Relaxed structures: I-43d Cu15Si4(110) on P42/mnm MoO2(100)

2 cells of Cu15Si4(110) on 10 of MoO2(100), with [001] along [010]; the film is strained by +2.4% and −0.3% in the plane and −0.8% along its normal. The learned potential PET-MAD placed the film on the substrate, for up to three pairs of terminations. DFT then relaxed up to 6 Å on each side of the interface, with the rest of the substrate held and the rest of the film rigid, and the same atoms of each slab alone.

The interface (120 Cu, 50 Mo, 100 O and 32 Si atoms), relaxed in r2SCAN+rVV10:
302
Lattice="0 9.8239 0 -13.5285 0 0 0 0 40.32" pbc="T T F"
O -12.181 0.172 6.883
O -9.476 0.172 6.883
O -6.77 0.172 6.883
O -4.064 0.172 6.883
O -1.359 0.172 6.883
O -12.181 5.083 6.883
O -9.476 5.083 6.883
O -6.77 5.083 6.883
O -4.064 5.083 6.883
O -1.359 5.083 6.883
Mo -10.827 0.019 8.223
Mo -8.121 0.019 8.223
Mo -5.415 0.019 8.223
Mo -2.71 0.019 8.223
Mo -0.004 0.019 8.223
Mo -10.827 4.931 8.223
Mo -8.121 4.931 8.223
Mo -5.415 4.931 8.223
Mo -2.71 4.931 8.223
Mo -0.004 4.931 8.223
O -12.177 3.776 9.095
O -9.471 3.776 9.095
O -6.766 3.776 9.095
O -4.06 3.776 9.095
O -1.354 3.776 9.095
O -12.177 8.688 9.095
O -9.471 8.688 9.095
O -6.766 8.688 9.095
O -4.06 8.688 9.095
O -1.354 8.688 9.095
O -10.822 1.397 9.467
O -8.117 1.397 9.467
O -5.411 1.397 9.467
O -2.705 1.397 9.467
O 0.001 1.397 9.467
O -10.822 6.309 9.467
O -8.117 6.309 9.467
O -5.411 6.309 9.467
O -2.705 6.309 9.467
O 0.001 6.309 9.467
Mo -12.177 2.443 10.639
Mo -9.471 2.443 10.639
Mo -6.765 2.443 10.639
Mo -4.059 2.443 10.639
Mo -1.354 2.443 10.639
Mo -12.177 7.355 10.639
Mo -9.471 7.355 10.639
Mo -6.765 7.355 10.639
Mo -4.059 7.355 10.639
Mo -1.354 7.355 10.639
O -10.824 3.531 11.643
O -8.118 3.531 11.643
O -5.412 3.531 11.643
O -2.707 3.531 11.643
O -0.001 3.531 11.643
O -10.824 8.443 11.643
O -8.118 8.443 11.643
O -5.412 8.443 11.643
O -2.707 8.443 11.643
O -0.001 8.443 11.643
O -12.175 1.068 11.964
O -9.47 1.068 11.964
O -6.764 1.068 11.964
O -4.058 1.068 11.964
O -1.353 1.068 11.964
O -12.175 5.98 11.964
O -9.47 5.98 11.964
O -6.764 5.98 11.964
O -4.058 5.98 11.964
O -1.353 5.98 11.964
Mo -10.823 0 13.056
Mo -8.117 0 13.056
Mo -5.411 0 13.056
Mo -2.706 0 13.056
Mo 0 0 13.056
Mo -10.823 4.912 13.056
Mo -8.117 4.912 13.056
Mo -5.411 4.912 13.056
Mo -2.706 4.912 13.056
Mo 0 4.912 13.056
O -12.192 3.83 14.117
O -9.456 3.82 14.133
O -6.768 3.847 14.123
O -4.071 3.823 14.12
O -1.341 3.83 14.104
O -6.755 8.737 14.111
O -1.367 8.747 14.136
O -12.155 8.756 14.13
O -9.484 8.757 14.122
O -4.048 8.752 14.107
O -13.513 1.332 14.438
O -8.111 1.347 14.441
O -5.431 1.357 14.436
O -10.82 1.395 14.504
O -2.705 1.397 14.483
O -10.823 6.262 14.451
O -8.129 6.314 14.489
O -5.399 6.28 14.465
O -2.708 6.258 14.451
O 0.001 6.326 14.535
Mo -1.248 2.469 15.447
Mo -9.378 2.433 15.512
Mo -4.139 2.448 15.47
Mo -12.266 2.471 15.47
Mo -6.783 2.457 15.479
Mo -12.06 7.413 15.5
Mo -9.553 7.405 15.496
Mo -6.734 7.402 15.476
Mo -4.029 7.394 15.471
Mo -1.456 7.395 15.493
O -10.8 3.495 16.595
O -5.435 3.54 16.637
O -2.689 3.487 16.563
O -0.005 3.604 16.596
O -8.107 8.441 16.569
O -0.001 8.416 16.624
O -5.402 8.464 16.583
O -8.082 3.54 16.676
O -10.826 8.506 16.712
O -2.744 8.494 16.663
O -6.808 1.074 16.946
O -4.15 1.176 17.005
O -1.361 1.171 17
O -9.434 6.064 17.017
O -4.029 6.059 17.005
O -9.461 1.118 17.053
O -12.217 1.197 17.097
O -12.098 6.079 17.071
O -6.711 6.1 17.076
O -1.365 6.151 17.116
Mo -2.774 0.054 17.849
Mo -10.778 4.85 17.843
Mo -2.681 4.86 17.807
Mo -13.5 4.921 17.859
Mo -8.067 4.93 17.888
Mo -5.346 4.89 17.874
Mo -8.063 9.746 17.949
Mo -5.541 9.767 17.913
Mo -0.038 9.813 17.872
Mo -10.87 0.04 17.974
O -12.149 4.359 19.171
O -3.964 4.524 19.235
O -6.761 8.67 19.151
O -1.429 9.722 19.236
O -4.145 0.054 19.285
O -1.373 4.73 19.281
O -9.416 4.83 19.269
O -6.597 4.757 19.422
O -9.508 9.749 19.42
O -12.346 9.658 19.48
Cu -1.841 6.241 20.537
Cu -8.771 1.368 20.6
Cu -5.421 8.021 20.727
Cu -12.26 3.447 20.888
Cu -7.798 8.588 20.992
Cu -1.619 0.168 21.131
Cu -1.326 3.762 21.115
Si -6.284 4.728 21.148
Cu -8.735 5.103 21.119
Cu -3.829 4.236 21.214
Si -12.688 9.618 21.194
Cu -4.195 0.428 21.325
Cu -10.207 9.204 21.412
Si -6.692 0.737 21.734
Si -3.208 7.875 21.662
Si -10.044 3.091 21.829
Cu -11.015 5.412 21.833
Si -13.395 5.568 21.877
Cu -7.63 3.016 22.058
Cu -0.78 7.869 22.071
Cu -0.283 1.84 22.274
Si -2.731 2.138 22.255
Cu -5.261 2.558 22.309
Cu -7.162 6.62 22.332
Si -9.463 7.123 22.323
Cu -11.951 7.595 22.335
Cu -4.778 6.212 22.381
Cu -11.457 1.323 22.465
Cu -2.248 5.93 22.863
Cu -8.964 1.124 22.963
Cu -5.363 8.888 23.035
Cu -12.213 3.87 23.222
Cu -2.487 9.516 23.276
Cu -9.09 4.678 23.418
Cu -7.859 8.794 23.444
Cu -1.137 3.858 23.557
Cu -6.33 4.648 23.639
Cu -13.192 9.617 23.611
Cu -3.671 3.913 23.702
Cu -10.393 8.876 23.801
Cu -6.63 1.052 24.084
Cu -13.383 5.954 24.148
Cu -4.148 1.266 24.197
Cu -3.656 7.497 24.226
Cu -10.399 2.647 24.307
Cu -10.892 6.227 24.282
Si -6.11 7.09 24.513
Cu -1.764 1.712 24.562
Si -12.927 2.125 24.581
Cu -8.502 6.727 24.625
Cu -7.987 2.984 24.808
Cu -1.258 7.892 24.768
Si -5.522 3.005 25.122
Si -12.323 7.967 25.115
Si -8.915 0.569 25.203
Si -2.164 5.479 25.177
Cu -11.364 0.544 25.497
Cu -4.592 5.447 25.466
Cu -5.103 9.133 25.589
Cu -11.887 4.234 25.657
Si -2.757 9.552 25.711
Si -9.521 4.649 25.753
Cu -6.996 5.075 25.941
Cu -0.24 0.143 25.951
Cu -0.753 3.666 26.01
Cu -7.487 8.617 25.975
Cu -3.259 3.47 26.143
Cu -10.023 8.382 26.143
Cu -6.967 1.516 26.483
Cu -0.202 6.428 26.483
Cu -9.847 2.233 26.646
Cu -3.083 7.145 26.646
Cu -4.439 1.389 26.802
Cu -11.203 6.301 26.802
Cu -12.558 2.234 26.958
Cu -5.794 7.146 26.958
Cu -1.908 1.512 27.121
Cu -8.672 6.424 27.121
Cu -5.618 3.467 27.463
Cu -12.382 8.379 27.463
Cu -8.663 0.159 27.643
Cu -1.899 5.071 27.643
Cu -8.143 3.716 27.655
Cu -1.379 8.628 27.655
Si -12.906 4.638 27.89
Si -6.141 9.55 27.89
Cu -10.544 4.217 27.978
Cu -3.78 9.129 27.978
Cu -11.035 0.535 28.15
Cu -4.27 5.447 28.15
Si -13.488 0.584 28.403
Si -6.724 5.496 28.403
Si -3.293 3.12 28.46
Si -10.057 8.032 28.46
Cu -0.868 2.971 28.85
Cu -7.632 7.883 28.85
Cu -7.139 1.717 28.983
Cu -0.374 6.629 28.983
Si -9.492 2.188 29.053
Si -2.728 7.099 29.053
Cu -4.725 1.361 29.327
Cu -12.004 2.596 29.292
Cu -11.489 6.273 29.327
Cu -5.239 7.508 29.292
Cu -2.236 0.997 29.549
Cu -9 5.909 29.549
Cu -5.37 3.924 29.825
Cu -12.134 8.836 29.825
Cu -7.858 3.806 30.118
Cu -2.025 4.819 30.066
Cu -1.094 8.718 30.118
Cu -8.789 9.731 30.066
Cu -12.999 4.597 30.29
Cu -6.234 9.509 30.29
Cu -10.338 3.931 30.474
Cu -3.574 8.843 30.474
Cu -10.861 1.033 30.715
Cu -13.422 1.056 30.662
Cu -4.097 5.945 30.715
Cu -6.658 5.968 30.662
Cu -3.385 2.842 30.806
Cu -10.149 7.754 30.806
Si -6.24 2.208 31.199
Si -13.004 7.12 31.199
Cu -8.686 1.954 31.597
Cu -1.922 6.866 31.597
Cu -1.054 3.001 31.723
Cu -7.818 7.913 31.723
Cu -4.535 0.701 31.988
Si -2.043 0.752 31.966
Cu -11.3 5.613 31.988
Si -8.807 5.664 31.966
Si -12.184 3.23 32.12
Si -5.42 8.142 32.12
Cu -4.99 4.246 32.35
Cu -11.755 9.158 32.35
Si -2.631 4.7 32.435
Si -9.395 9.612 32.435
Cu -7.028 0.29 32.516
Cu -0.264 5.202 32.516
Cu -7.412 3.859 32.589
Cu -0.648 8.771 32.589
Cu -9.902 3.775 32.862
Cu -3.137 8.688 32.862
Cu -13.303 1.239 33.006
Cu -6.538 6.151 33.006
Cu -10.845 1.539 33.076
Cu -4.08 6.451 33.076
Cu -3.223 2.496 33.151
Cu -9.987 7.408 33.151
Cu -5.71 2.235 33.463
Cu -12.474 7.147 33.463

The strained slab of I-43d Cu15Si4(110) alone (120 Cu and 32 Si atoms), relaxed in r2SCAN+rVV10:
152
Lattice="0 9.8239 0 -13.5285 0 0 0 0 25.92" pbc="T T F"
Cu -8.837 1.203 6.551
Cu -2.075 6.114 6.551
Cu -1.685 0.12 6.95
Cu -12.37 3.35 6.911
Cu -8.45 5.032 6.95
Cu -5.606 8.263 6.912
Cu -1.327 3.797 7.057
Si -6.094 4.705 7.126
Cu -8.091 8.709 7.058
Si -12.858 9.617 7.126
Cu -3.736 4.294 7.232
Cu -10.501 9.207 7.233
Cu -4.15 0.417 7.45
Si -6.604 0.632 7.489
Cu -10.915 5.329 7.45
Si -13.368 5.544 7.489
Si -9.99 3.095 7.56
Si -3.226 8.007 7.56
Cu -7.594 2.923 7.93
Cu -0.829 7.835 7.928
Si -2.72 2.161 8.101
Si -9.485 7.072 8.101
Cu -0.365 1.761 8.226
Cu -5.223 2.547 8.212
Cu -7.13 6.673 8.225
Cu -11.988 7.459 8.212
Cu -11.479 1.383 8.336
Cu -4.714 6.294 8.335
Cu -9.007 1.006 8.846
Cu -2.241 5.92 8.846
Cu -12.095 4.008 9.158
Cu -9.062 4.65 9.231
Cu -5.33 8.921 9.158
Cu -2.299 9.562 9.23
Cu -1.028 3.848 9.488
Cu -6.294 4.644 9.501
Cu -7.791 8.76 9.488
Cu -13.059 9.556 9.501
Cu -3.598 3.856 9.667
Cu -10.361 8.766 9.667
Cu -6.628 1.097 9.881
Cu -13.392 6.008 9.882
Cu -4.11 1.236 10.101
Cu -10.327 2.662 10.145
Cu -10.874 6.147 10.101
Cu -3.564 7.574 10.145
Si -12.847 2.139 10.447
Si -6.082 7.051 10.447
Cu -1.73 1.759 10.502
Cu -8.494 6.671 10.502
Cu -7.941 2.988 10.721
Cu -1.177 7.899 10.721
Si -5.481 2.999 11.02
Si -12.245 7.91 11.02
Si -8.835 0.543 11.094
Si -2.071 5.454 11.094
Cu -11.268 0.546 11.341
Cu -4.504 5.458 11.342
Cu -11.815 4.213 11.573
Si -9.46 4.634 11.617
Cu -5.051 9.125 11.573
Si -2.696 9.546 11.617
Cu -0.14 0.144 11.823
Cu -6.905 5.056 11.823
Cu -0.674 3.645 11.92
Cu -7.439 8.557 11.92
Cu -3.18 3.449 12.032
Cu -9.945 8.361 12.032
Cu -6.888 1.495 12.372
Cu -0.124 6.407 12.372
Cu -9.768 2.212 12.535
Cu -3.004 7.123 12.535
Cu -4.36 1.368 12.691
Cu -11.124 6.28 12.691
Cu -12.48 2.213 12.848
Cu -5.715 7.125 12.848
Cu -1.83 1.491 13.01
Cu -8.594 6.403 13.01
Cu -5.539 3.446 13.352
Cu -12.303 8.358 13.352
Cu -8.584 0.138 13.532
Cu -8.065 3.695 13.544
Cu -1.82 5.049 13.532
Cu -1.301 8.607 13.544
Si -12.827 4.617 13.779
Si -6.063 9.529 13.779
Cu -10.466 4.196 13.867
Cu -3.701 9.108 13.867
Cu -10.956 0.514 14.04
Cu -4.192 5.426 14.04
Si -13.41 0.563 14.292
Si -3.214 3.099 14.349
Si -6.645 5.475 14.292
Si -9.978 8.011 14.349
Cu -0.789 2.95 14.739
Cu -7.553 7.862 14.739
Cu -7.06 1.696 14.872
Si -9.414 2.166 14.942
Cu -0.296 6.608 14.872
Si -2.65 7.078 14.942
Cu -4.646 1.34 15.216
Cu -11.925 2.575 15.181
Cu -11.41 6.252 15.216
Cu -5.161 7.487 15.181
Cu -2.157 0.976 15.438
Cu -8.921 5.888 15.438
Cu -5.291 3.903 15.714
Cu -12.056 8.815 15.714
Cu -7.78 3.785 16.007
Cu -1.946 4.798 15.955
Cu -1.016 8.697 16.007
Cu -8.711 9.71 15.955
Cu -12.92 4.576 16.179
Cu -6.156 9.488 16.179
Cu -10.26 3.91 16.363
Cu -3.496 8.822 16.363
Cu -13.343 1.034 16.55
Cu -10.782 1.012 16.604
Cu -6.579 5.946 16.55
Cu -4.018 5.924 16.604
Cu -3.307 2.821 16.695
Cu -10.071 7.733 16.695
Si -6.161 2.187 17.088
Si -12.925 7.099 17.088
Cu -8.607 1.933 17.486
Cu -1.843 6.845 17.486
Cu -0.975 2.98 17.612
Cu -7.739 7.892 17.612
Cu -4.457 0.679 17.877
Si -1.964 0.731 17.855
Cu -11.221 5.591 17.877
Si -8.728 5.643 17.855
Si -12.105 3.208 18.009
Si -5.341 8.12 18.009
Cu -4.912 4.224 18.239
Cu -11.676 9.136 18.239
Si -2.552 4.679 18.324
Si -9.317 9.591 18.324
Cu -6.95 0.269 18.405
Cu -0.185 5.181 18.405
Cu -7.334 3.838 18.478
Cu -0.569 8.75 18.478
Cu -9.823 3.754 18.751
Cu -3.059 8.666 18.751
Cu -13.224 1.218 18.895
Cu -6.46 6.13 18.895
Cu -10.766 1.517 18.965
Cu -3.144 2.475 19.04
Cu -4.002 6.429 18.965
Cu -9.909 7.387 19.04
Cu -5.631 2.214 19.352
Cu -12.395 7.126 19.352
